Relaxed structures: amorphous As28Sb8Te40Se24

A learned potential made each cell by melting and quenching, and DFT then relaxed it at 0 K.

A cell of the glass, with its volume free (28 As, 8 Sb, 24 Se and 40 Te atoms), relaxed in r2SCAN+rVV10:
100
Lattice="14.681 0 0 0 14.681 0 0 0 14.681" pbc="T T T"
Te 0.745 9.145 0.214
Se 9.494 0.369 0.272
Se 3.457 0.811 0.288
Se 1.209 12.63 0.62
Te 7.776 9.753 0.704
Te 12.724 9.288 1.239
As 7.292 14.568 1.154
Te 4.134 10.739 1.372
As 9.602 3.59 1.649
Te 13.299 0.455 1.651
As 10.106 12.067 1.728
Te 9.231 6.176 1.981
As 2.735 13.903 1.973
Te 5.791 3.464 2.116
Te 14.518 4.668 2.24
Te 2.469 5.659 2.418
Te 5.561 7.207 2.72
Sb 2.198 9.011 2.678
As 6.136 9.779 2.749
Se 8.189 13.111 2.82
Te 0.891 0.876 3.115
Te 10.182 9.905 3.162
Te 12.014 13.221 3.25
As 7.986 2.785 3.368
Te 11.479 3.068 3.463
As 13.177 10.367 3.617
Te 0.996 11.454 3.706
Te 4.262 2.428 4.161
Te 14.105 7.956 4.677
As 10.615 5.143 4.829
Se 8.223 4.678 4.903
Se 5.345 13.077 4.851
Sb 2.039 5.929 5.241
Te 4.465 4.536 5.888
Se 3.167 8.189 5.904
Se 9.192 13.303 6.002
Te 7.087 9.905 6.068
As 3.295 13.343 6.063
Te 12.646 0.606 6.241
Sb 0.936 9.687 6.352
As 9.313 0.967 6.638
As 14.495 13.459 6.587
Te 0.212 3.03 6.706
Te 12.823 11.36 6.774
Te 6.659 1.324 7.002
Sb 6.861 12.694 7
As 8.921 7.014 7.073
Te 11.496 4.065 7.213
Se 10.905 8.425 7.203
Se 3.47 0.697 7.407
Se 3.677 11.818 7.936
Sb 13.291 6.46 8.03
As 7.514 8.668 8.289
Te 5.474 6.932 8.438
Te 1.042 4.983 8.631
Te 9.22 4.944 8.703
As 12.078 0.127 8.91
Se 0.178 8.723 8.857
Se 0.265 13.754 8.936
Se 9.773 0.954 8.987
Te 9.762 11.672 9.065
Sb 0.709 1.714 9.185
As 13.189 10.454 9.261
As 10.933 9.31 9.475
As 6.688 1.675 9.634
Te 4.319 2.847 9.571
Sb 3.611 13.74 9.709
Se 12.9 2.149 9.916
Te 4.066 8.84 10.151
Se 6.21 14.097 10.297
As 6.125 10.405 10.379
Se 6.794 5.921 10.475
Te 11.914 6.289 10.585
Te 4.57 4.8 11.51
As 9.451 12.184 11.65
Se 1.171 7.057 11.762
Te 4.078 11.466 11.774
Te 11.385 14.021 11.871
Te 13.514 8.085 11.983
Se 7.514 9.306 11.997
As 10.086 2.98 12.129
Se 0.243 11.839 12.101
Se 0.177 0.632 12.492
As 8.696 0.907 12.73
As 13.692 3.924 12.928
Te 10.909 10.347 12.856
Te 8.312 4.799 13.049
As 5.06 0.04 13.126
As 1.709 13.517 13.115
Se 6.558 1.974 13.358
Sb 12.837 12.296 13.639
Te 2.663 3.794 13.714
As 5.719 9.316 13.765
Se 11.702 2.894 13.896
Te 10.107 6.599 14.049
As 1.502 6.407 14.096
Se 6.442 13.039 14.137
As 0.485 2.373 14.164
As 13.822 5.796 14.602
Te 5.384 6.782 14.628

A cell of the glass, with its volume free (28 As, 8 Sb, 24 Se and 40 Te atoms), relaxed in r2SCAN+rVV10:
100
Lattice="14.6691 0 0 0 14.6691 0 0 0 14.6691" pbc="T T T"
Se 4.357 4.147 0.353
Te 2.375 7.387 0.385
As 1.557 11.04 0.471
Te 11.451 9.943 0.676
Se 10.816 13.864 0.726
Te 7.243 5.811 0.997
Te 13.755 11.71 1.001
As 5.558 11.963 1.009
Te 9.252 2.388 1.2
Te 14.376 3.995 1.587
As 4.116 2.237 1.734
Te 14.55 6.943 1.652
Te 6.965 9.827 1.662
Te 13.817 0.961 1.896
Te 11.305 5.895 2.505
Te 2.484 9.69 2.529
As 10.024 0.371 2.694
Se 6.235 2.706 2.827
Te 8.882 7.141 2.897
Te 2.796 13.902 2.87
As 11.247 9.528 3.274
Te 4.552 6.368 3.467
As 11.932 1.777 3.569
Te 2.356 3.088 3.604
As 13.744 9.811 3.575
Te 7.172 13.54 3.596
As 1.028 0.867 3.859
Se 10.755 11.765 4.092
Se 7.084 9.991 4.283
Te 1.761 11.795 4.417
As 13.188 12.09 4.521
As 6.374 1.146 4.698
As 5.541 11.781 4.739
Se 8.645 2.036 5.143
Sb 6.681 5.346 5.14
Te 0.51 6.156 5.077
Sb 4.016 8.034 5.738
Te 12.192 0.338 5.772
Te 11.267 4.31 5.866
Te 14.404 8.773 5.908
Se 4.734 3.748 6.136
Se 10.589 8.25 6.115
As 9.591 0.029 6.203
Se 0.177 2.965 6.601
Se 6.275 7.296 6.809
As 6.622 12.627 6.841
Se 13.166 11.453 6.877
As 4.788 14.349 7.004
Sb 2.419 6.015 7.15
Sb 10.635 10.668 7.172
Te 0.904 0.611 7.428
Te 9.016 4.78 7.508
As 12.751 3.314 7.812
Te 1.94 11.668 8.241
Te 6.409 1.117 8.508
As 4.784 3.201 8.455
Sb 10.315 7.217 8.485
Se 13.332 5.568 8.605
Te 10.059 0.723 8.701
Se 5.751 11.567 8.9
Te 1.108 7.786 9.019
Se 8.219 8.724 9.12
Te 3.436 9.303 9.125
As 3.988 13.208 9.099
As 6.422 4.875 9.308
Se 11.705 9.791 9.461
Te 9.065 12.986 9.718
As 12.94 13.346 9.664
As 1.381 1.022 10.047
Se 1.66 3.357 10.003
Te 4.443 6.459 10.333
As 9.616 9.883 10.738
Te 0.41 12.164 10.771
Te 13.507 0.941 10.954
As 12.896 5.596 10.976
Te 10.808 4.021 11.108
Se 7.031 3.625 11.211
Sb 8.644 5.918 11.626
Te 11.208 12.936 11.631
As 14.391 3.817 11.913
Te 3.49 12.186 12.27
Se 5.278 0.834 12.376
Se 10.099 8.209 12.402
Sb 3.316 3.441 12.549
Se 8.679 0.75 12.569
Te 5.688 6.983 12.833
Se 13.913 8.667 12.753
Te 6.565 9.595 12.755
Se 1.381 5.206 12.965
As 1.409 9.216 13.309
Te 13.865 13.415 13.317
Te 1.782 1.291 13.66
As 3.813 14.301 13.836
As 10.6 1.152 13.957
As 4.419 10.461 14.034
Te 12.59 4.022 14.076
Se 9.129 5.093 14.067
As 6.928 0.59 14.191
Se 7.264 12.833 14.209
Sb 12.242 7.087 14.502

A cell of the glass, with its volume free (28 As, 8 Sb, 24 Se and 40 Te atoms), relaxed in r2SCAN+rVV10:
100
Lattice="14.7023 0 0 0 14.7023 0 0 0 14.7023" pbc="T T T"
As 11.659 4.561 0.222
Te 0.426 6.981 0.164
As 11.542 10.845 0.221
Se 1.255 3.282 0.256
Te 11.171 7.097 0.663
Te 10.514 1.28 0.837
Te 7.08 7.196 1.133
Te 4.268 4.596 1.17
Te 9.165 10.701 1.289
As 8.373 14.343 1.374
Te 9.45 3.882 1.676
Te 3.423 8.865 1.702
Te 6.854 1.628 1.927
As 3.728 13.802 1.938
Se 13.744 1.276 2.246
Te 13.245 10.386 2.213
As 5.599 10.261 2.479
Te 1.205 13.248 2.709
Se 3.707 1.223 3.139
As 12.959 3.395 3.107
Se 8.781 13.238 3.444
Te 3.353 5.748 3.541
Se 4.859 12.414 3.545
Se 13.99 6.663 3.682
As 0.431 4.542 3.895
Te 1.62 10.802 4.069
Te 11.725 9.519 4.311
Te 8.87 7.039 4.392
Te 6.19 5.649 4.453
Se 12.736 13.449 4.641
Se 5.657 9.356 4.687
Sb 7.033 14.631 4.849
Se 12.032 2.359 5.061
As 8.041 9.473 5.092
As 2.794 0.512 5.254
Se 0.676 1.522 5.48
As 8.517 3.388 5.709
Te 2.281 8.138 5.737
As 11.399 11.803 5.726
As 10.871 4.312 5.889
As 14.473 7.201 6.009
Se 9.018 1.09 6.102
As 1.315 11.903 6.406
Te 4.477 2.11 6.537
Te 0.299 4.668 6.508
Se 5.565 6.054 6.782
Se 7.173 12.777 6.778
Sb 14.267 13.991 6.762
As 3.571 12.858 6.891
Se 7.718 9.221 7.45
Te 11.675 8.027 7.652
Te 12.967 11.394 7.812
Sb 9.008 6.917 7.874
Te 7.421 3.985 8.075
Se 4.238 10.859 8.139
As 2.429 8.121 8.394
Te 11.274 4.347 8.508
Se 10.426 13.735 8.609
As 7.985 14.189 8.563
Se 2.322 13.974 8.668
Sb 2.966 1.832 8.907
As 1.99 10.475 8.914
Sb 10.143 11.151 8.942
Se 0.41 6.948 9.076
Te 9.391 2.587 9.538
Te 13.872 1.4 9.665
As 13.337 8.501 9.749
Se 3.291 5.033 9.918
Te 7.382 12.12 10.162
Se 5.175 1.427 10.282
As 5.622 5.093 10.488
Te 5.919 7.694 10.633
Te 8.67 7.376 10.705
Te 14.204 13.57 10.844
Te 14.292 3.597 11.326
Te 2.719 10.067 11.428
Te 12.264 6.885 11.56
Te 11.085 10.812 11.608
Sb 11.511 13.621 11.686
Se 7.767 0.8 12.149
Te 0.058 10.367 12.065
Sb 2.291 3.834 12.173
Se 2.182 0.573 12.284
As 8.46 13.241 12.332
Se 4.741 13.11 12.547
As 4.659 0.828 12.592
Te 10.522 3.896 12.633
Te 1.887 6.603 12.567
Te 5.975 4.434 13.02
Se 6.372 10.222 13.085
As 13.013 8.206 13.742
As 6.657 12.486 13.909
Sb 8.499 8.816 13.965
As 8.616 2.555 14.054
As 4.99 6.597 14.3
As 1.635 0.883 14.616
As 14.036 1.834 14.56
Te 3.288 11.006 14.614
Te 12.127 13.423 14.567
Te 0.681 11.909 14.658

A cell of the glass, with its volume free (28 As, 8 Sb, 24 Se and 40 Te atoms), relaxed in r2SCAN+rVV10:
100
Lattice="14.7504 0 0 0 14.7504 0 0 0 14.7504" pbc="T T T"
Se 3.052 11.372 0.014
Te 7.899 3.787 0.108
Te 1.313 4.777 0.247
As 12.603 11.401 0.544
As 11.641 13.662 0.598
Se 6.43 12.965 0.866
As 6.209 0.538 1.126
Te 9.525 9.786 1.276
Te 0.037 8.278 1.357
Te 8.714 1.565 1.698
Te 11.48 3.061 1.687
Te 0.009 12.214 1.783
As 13.858 1.96 1.911
Te 5.653 9.148 1.886
As 2.577 3.289 2.052
Te 4.886 4.667 2.292
Te 2.47 7.53 2.319
As 11.64 10.522 2.721
Sb 8.961 6.883 2.751
Se 11.531 7.007 3.062
Se 4.992 0.583 3.192
Sb 7.647 10.684 3.198
As 13.654 0 3.41
Te 1.553 0.253 3.434
Se 10.76 12.521 3.74
Se 1.077 4.246 3.795
Te 3.249 11.729 3.808
As 3.978 9.211 3.91
Sb 6.148 2.75 4.032
Sb 11.547 4.602 4.113
Se 8.989 4.701 4.349
Te 8.463 8.623 4.957
As 3.513 5.385 5.05
Se 13.197 1.685 5.168
Se 10.135 0.744 5.337
Se 14.034 11.355 5.267
Se 5.818 6.397 5.417
As 7.823 0.341 5.492
Sb 1.027 2.203 5.505
Se 13.744 7.576 5.755
As 12.074 12.649 5.817
Te 4.1 3.022 6.049
As 1.339 7.989 6.152
Se 7.431 12.743 6.221
As 0.667 13.141 6.223
As 2.809 11.908 6.421
Te 6.008 9.891 6.823
As 10.769 10.74 6.781
Te 3.67 14.33 6.969
Se 2.275 5.987 7.111
As 5.15 7.477 7.398
Se 10.53 6.327 7.608
Se 7.641 1.267 7.74
Te 13.663 4.205 7.713
Sb 10.181 1.911 7.828
Te 7.114 4.319 8.077
Te 9.064 12.296 8.117
Sb 12.985 7.051 8.205
As 9.212 8.209 8.321
Te 0.988 9.404 8.395
Se 14.712 12.841 8.558
Te 12.179 10.091 8.882
As 0.548 0.311 9.13
Te 7.061 6.877 9.245
Te 11.259 14.419 9.187
Te 5.167 10.449 9.47
As 4.927 13.768 9.527
Te 4.342 1.586 9.99
Te 3.068 8.646 10.026
Se 13.236 1.081 10.241
Te 8.497 3.289 10.245
As 14.388 3.834 10.188
Se 3.032 12.7 10.698
Te 10.171 8.586 10.776
Te 1.025 6.089 10.883
As 12.244 4.786 11.071
As 3.347 4.888 11.334
As 7.699 11.298 11.348
Te 7.2 13.862 11.447
As 1.645 14.574 11.358
Te 6.053 2.375 12.075
Te 13.266 8.448 12.27
Te 14.68 12.714 12.448
Te 11.242 2.756 12.458
Te 10.097 11.466 12.493
Se 6.673 5.902 12.771
Te 2.018 3.118 12.866
Te 8.129 8.022 12.856
Se 5.993 10.569 12.973
As 9.649 4.751 13.072
As 13.221 5.909 13.094
Te 4.199 6.598 13.123
As 12.792 14.517 13.332
Sb 4.932 12.887 13.432
Te 0.882 9.103 13.551
Se 9.628 13.528 14.057
Te 4.204 1.655 14.326
Se 14.352 1.297 14.393
Se 11.175 6.105 14.375
As 1.551 13.17 14.609

A cell of the glass, with its volume free (28 As, 8 Sb, 24 Se and 40 Te atoms), relaxed in r2SCAN+rVV10:
100
Lattice="14.8242 0 0 0 14.8242 0 0 0 14.8242" pbc="T T T"
Sb 1.313 9.458 0.034
As 3.429 6.419 0.171
As 4.182 14.507 0.381
Te 6.929 11.473 0.599
Te 9.155 4.462 0.695
Te 4.212 11.901 1.069
Se 8.887 8.131 1.233
Sb 12.063 12.534 1.234
Se 7.179 0.643 1.628
As 5.772 3.852 1.74
Se 3.018 8.233 1.7
As 11.034 2.995 1.771
As 12.921 4.642 1.861
As 6.58 8.421 1.944
Te 3.219 4.432 1.951
Se 11.84 6.735 2.271
Te 13.65 10.349 2.282
Se 3.603 0.636 2.522
Te 13.372 14.69 2.498
As 9.453 6.211 2.624
As 5.664 1.742 3.135
Te 1.09 11.43 3.448
Te 8.966 14.705 3.379
Te 0.729 7.497 3.686
Te 6.307 6.67 3.959
Se 0.37 2.635 4.141
As 7.439 12.735 4.245
As 13.496 4.383 4.283
Se 11.02 12.701 4.261
Te 9.676 9.642 4.534
Sb 14.731 13.685 4.729
Te 4.538 10.986 5.024
Te 9.532 3.684 5.056
Te 11.978 2.495 5.325
Te 2.239 5.812 5.341
Te 13.658 8.399 5.625
Se 12.831 12.185 5.803
Te 8.05 7.846 5.852
As 9.178 11.885 5.858
Te 5.715 13.734 6.029
Te 3.024 1.116 6.057
As 1.118 2.924 6.424
As 1.298 9.126 6.541
Te 7.025 1.495 6.711
Te 10.203 0.01 6.997
Sb 9.724 5.163 7.456
Te 2.09 12.815 7.454
Te 13.734 6.274 7.62
As 1.526 6.878 7.635
Se 4.453 8.017 7.563
As 4.772 10.436 7.56
Sb 4.707 2.657 7.729
Te 14.279 1.256 7.837
Te 7.418 10.474 7.838
Se 7.182 4.963 7.959
Sb 12.193 13.552 8.525
Te 1.173 10.522 8.777
Se 10.685 11.406 8.998
As 1.428 14.808 9.095
Se 10.948 7.878 9.186
As 12.418 9.764 9.175
Te 6.977 12.921 9.179
As 9.274 0.959 9.254
Te 10.517 3.306 9.405
As 7.03 6.733 9.635
Te 13.887 4.163 9.872
As 3.676 7.914 9.906
Te 4.677 1.224 10.198
Te 1.849 4.212 10.184
Se 11.221 0.14 10.6
Te 4.836 5.631 10.619
Se 6.743 2.75 10.743
Se 5.479 9.289 10.733
Te 14.628 13.802 10.898
As 9.468 8.532 10.977
Se 8.698 6.258 11.332
Te 3.775 12.555 11.508
As 13.371 6.182 11.581
Se 12.962 9.878 11.562
Te 7.794 11.606 11.564
Te 1.794 2.421 12.369
Sb 10.86 12.438 12.384
Se 2.485 8.855 12.575
As 4.453 10.25 12.717
As 11.28 8.605 12.769
As 0.64 5.973 12.934
Sb 1.354 12.51 12.863
As 12.995 3.028 12.99
Se 11.812 5.102 13.04
Te 7.381 2 13.065
As 7.195 13.29 13.496
Se 12.998 13.342 13.767
Se 9.442 13.965 14.029
As 0.31 3.803 14.101
Se 10.365 10.396 14.089
Te 4.995 2.942 14.242
Se 14.467 7.46 14.613
Se 11.813 1.776 14.674
Te 6.004 6.873 14.726
Te 1.603 14.697 14.688

A cell of the glass, with its volume free (28 As, 8 Sb, 24 Se and 40 Te atoms), relaxed in r2SCAN+rVV10:
100
Lattice="14.7782 0 0 0 14.7782 0 0 0 14.7782" pbc="T T T"
Te 13.401 3.161 0.041
Sb 7.543 13.223 0.541
Te 4.853 7.704 0.585
Te 0.205 12.557 0.568
Te 3.183 14.724 0.798
Te 8.118 4.184 0.889
As 1.174 8.797 1.044
As 3.918 12.136 1.075
Se 13.912 7.495 1.324
Se 9.842 0.112 1.407
Te 12.193 11.693 1.524
Te 4.559 3.334 1.631
Se 8.248 7.955 1.591
Te 10.485 3.077 1.864
Te 1.78 3.566 2.085
Te 14.087 0.499 2.446
As 11.506 5.441 2.466
As 7.775 5.949 2.901
Te 9.606 11.66 2.963
Se 7.168 0.928 3.208
Te 5.512 12.108 3.185
As 12.034 13.659 3.261
As 4.868 1.503 3.547
Te 2.027 6.858 3.621
As 4.618 6.217 3.652
Se 2.2 13.438 3.837
Se 13.147 4.419 3.868
Te 5.142 8.946 3.869
Te 9.999 9.251 4.249
As 9.9 6.068 4.251
As 2.642 9.312 4.507
As 0.639 0.29 4.738
Te 1.741 2.741 4.7
As 11.659 2.664 4.681
As 6.591 2.751 4.784
As 4.205 13.85 5.114
Se 13.161 12.742 5.235
Te 9.851 14.665 5.646
Se 10.008 4.204 5.769
Se 4.53 4.856 5.759
Te 7.706 10.998 6.134
Sb 14.583 8.548 6.495
Se 4.201 11.946 6.623
Te 13.104 1.912 6.798
As 10.192 10.392 6.755
As 12.129 14.181 6.901
Se 3.119 0.656 6.981
Te 14.359 5.734 7.007
Se 6.198 7.848 7.014
Te 6.608 1.423 7.105
Te 2.548 8.706 7.1
As 9.27 1.726 7.437
Sb 6.413 5.345 7.488
Se 9.849 8.162 7.68
Se 0.55 12.848 8.25
Te 7.363 12.605 8.39
Sb 3.108 13.396 8.549
Te 2.211 5.486 8.637
Te 12.14 5.647 8.627
As 7.726 8.861 8.617
Te 13.468 9.539 8.88
Te 1.417 2.892 9.206
Te 9.951 0.207 9.519
Te 9.447 11.41 9.622
Te 4.786 5.392 9.878
Sb 4.952 2.26 10.119
Se 2.679 10.19 10.138
As 13.223 7.324 10.33
As 0.468 11.964 10.5
As 7.496 7.306 10.612
Se 5.866 14.493 10.61
Se 13.297 1.409 10.694
Te 5.346 9.906 10.741
As 11.018 2.289 10.769
Se 9.692 6.156 10.819
As 10.954 8.249 10.889
Te 7.468 3.185 11.099
As 14.467 3.517 11.079
Te 12.752 12.584 11.491
As 7.857 0.615 11.746
Se 1.643 13.793 11.675
Te 7.928 9.283 12.284
Se 2.366 7.501 12.359
As 3.248 9.757 12.444
Se 3.905 2.382 12.573
Se 10.237 1.797 12.988
Sb 14.299 14.404 13.043
As 4.448 0.053 13.194
Se 9.049 12.632 13.235
Te 0.992 2.883 13.313
Te 11.962 5.046 13.445
Te 11.374 8.78 13.464
Te 5.89 5.738 13.642
As 13.478 7.205 13.735
Te 0.379 10.259 13.714
Sb 8.587 6.818 14.015
Sb 11.013 14.136 14.048
Se 5.52 11.929 14.076
Te 6.691 0.996 14.242
As 2.416 6.921 14.704
